Relaxed structures: monolayer Bi2Se3 on Mo(111)

The learned potential PET-MAD placed the sheet on the contact. DFT then relaxed the sheet and the contact's outer planes.

The sheet on a slab of the contact (Bi26Mo108Se39), relaxed in r2SCAN+rVV10:
173
Lattice="-4.1295 14.3049 0 -10.3237 -10.7287 0 0 0 30.8628" pbc="T T F"
Mo -8.603 -8.941 7.045
Mo -7.571 -4.768 7.045
Mo -3.441 -3.576 7.045
Mo -10.668 -1.788 7.045
Mo -6.538 -0.596 7.045
Mo -2.409 0.596 7.045
Mo -9.635 2.384 7.045
Mo -5.506 3.576 7.045
Mo -1.377 4.768 7.045
Mo -8.603 6.556 7.045
Mo -4.474 7.748 7.045
Mo -3.441 11.921 7.045
Mo -6.882 -7.152 7.812
Mo -9.98 -4.172 7.812
Mo -5.85 -2.98 7.812
Mo -1.721 -1.788 7.812
Mo -8.947 0 7.812
Mo -4.818 1.192 7.812
Mo -0.688 2.384 7.812
Mo -12.044 2.98 7.812
Mo -7.915 4.172 7.812
Mo -3.785 5.364 7.812
Mo -6.883 8.344 7.812
Mo -2.753 9.537 7.812
Mo -9.291 -6.556 8.575
Mo -5.162 -5.364 8.575
Mo -8.259 -2.384 8.575
Mo -4.13 -1.192 8.575
Mo 0 0 8.575
Mo -11.356 0.596 8.575
Mo -7.227 1.788 8.575
Mo -3.097 2.98 8.575
Mo -10.324 4.768 8.575
Mo -6.194 5.96 8.575
Mo -2.065 7.152 8.575
Mo -5.162 10.133 8.575
Mo -8.603 -8.941 9.624
Mo -7.571 -4.768 9.624
Mo -3.441 -3.576 9.624
Mo -10.668 -1.788 9.624
Mo -6.538 -0.596 9.624
Mo -2.409 0.596 9.624
Mo -9.635 2.384 9.624
Mo -5.506 3.576 9.624
Mo -1.377 4.768 9.624
Mo -8.603 6.556 9.624
Mo -4.474 7.748 9.624
Mo -3.441 11.921 9.624
Mo -6.883 -7.153 10.514
Mo -9.98 -4.172 10.514
Mo -5.85 -2.98 10.514
Mo -1.721 -1.788 10.514
Mo -8.947 0 10.514
Mo -4.818 1.192 10.514
Mo -0.688 2.384 10.514
Mo -12.044 2.98 10.514
Mo -7.915 4.172 10.514
Mo -3.785 5.364 10.514
Mo -6.883 8.344 10.514
Mo -2.753 9.537 10.514
Mo -9.291 -6.556 11.55
Mo -5.162 -5.364 11.55
Mo -8.259 -2.384 11.55
Mo -4.13 -1.192 11.55
Mo 0 0 11.55
Mo -11.356 0.596 11.55
Mo -7.227 1.788 11.55
Mo -3.097 2.98 11.55
Mo -10.324 4.768 11.55
Mo -6.194 5.96 11.55
Mo -2.065 7.152 11.55
Mo -5.162 10.133 11.55
Mo -8.603 -8.941 12.442
Mo -7.571 -4.768 12.442
Mo -3.441 -3.576 12.442
Mo -10.668 -1.788 12.442
Mo -6.538 -0.596 12.442
Mo -2.409 0.596 12.442
Mo -9.635 2.384 12.442
Mo -5.506 3.576 12.442
Mo -1.377 4.768 12.442
Mo -8.603 6.556 12.442
Mo -4.474 7.748 12.442
Mo -3.441 11.921 12.442
Mo -13.059 -1.194 13.273
Mo -8.951 -0.027 13.35
Mo -4.836 1.225 13.326
Mo -3.769 5.366 13.295
Mo -10.004 -4.159 13.369
Mo -5.883 -2.943 13.44
Mo -12.009 2.977 13.36
Mo -7.94 4.172 13.391
Mo -11.027 7.086 13.385
Mo -0.738 2.381 13.456
Mo -6.822 8.315 13.461
Mo -5.833 12.53 13.455
Mo -9.273 -6.557 14.219
Mo -5.202 -5.403 14.213
Mo -12.4 -3.529 14.245
Mo -8.262 -2.379 14.235
Mo -11.418 0.543 14.244
Mo -7.226 1.808 14.226
Mo -14.403 3.529 14.248
Mo -6.151 5.893 14.226
Mo -3.097 2.992 14.282
Mo -10.338 4.738 14.276
Mo -4.144 -1.134 14.352
Mo -5.123 10.126 14.438
Se -3.493 -3.584 15.024
Se -9.664 -8.736 15.7
Se -7.213 -6.021 15.735
Se -9.188 0.81 15.744
Se -3.501 5.417 15.721
Se -7.696 7.5 15.749
Se -2.808 9.457 15.709
Se -10.189 -3.326 15.779
Se -4.41 1.138 15.794
Se -12.412 2.347 15.813
Se -7.006 3.939 15.827
Se -6.239 -2.087 15.962
Bi -5.241 12.592 16.306
Se -10.173 5.219 16.748
Bi -1.602 3.027 16.789
Bi -5.796 9.081 17.125
Bi -10.34 -5.269 17.811
Bi -7.96 -0.571 17.793
Bi -10.511 2.834 17.985
Bi -8.208 -7.574 18.15
Bi -3.597 -1.054 18.087
Bi -6.211 1.978 18.102
Bi -7.489 5.822 18.228
Bi -4.482 6.472 18.15
Bi -6.186 -4.325 18.362
Bi -12.052 -1.327 18.669
Se -3.98 -3.371 19.731
Se -8.033 3.535 19.801
Se -12.279 3.748 19.839
Se -10.204 7.549 19.803
Se -3.794 10.67 19.801
Se -10.041 0.137 19.885
Se -1.933 0.137 19.939
Se -8.088 -3.336 20.025
Se -10.225 -7.009 20.277
Se -12.094 -3.478 20.341
Se -5.912 0.17 20.252
Se -3.915 3.751 20.252
Se -6.129 7.309 20.353
Bi -12.216 1.391 21.728
Bi -8.16 -5.706 21.927
Bi -3.857 1.372 21.873
Bi -10.154 4.925 21.873
Bi -6.027 12.111 21.87
Bi -10.144 -9.329 21.987
Bi -5.912 4.863 22.02
Bi -3.927 8.492 22.043
Bi -5.972 -2.304 22.054
Bi -10.168 -2.224 22.177
Bi -7.901 1.307 22.156
Bi -1.946 4.815 22.161
Bi -8.133 8.508 22.203
Se -8.028 -8.236 23.427
Se -10.217 2.641 23.392
Se -3.938 13.121 23.374
Se -3.797 -1.154 23.489
Se -12.194 -0.924 23.542
Se -8.231 6.135 23.563
Se -6.058 9.704 23.557
Se -10.084 -4.561 23.651
Se -6.083 -4.569 23.665
Se -7.928 -1.017 23.657
Se -5.954 2.459 23.662
Se -1.719 2.459 23.676
Se -4.022 6.098 23.655
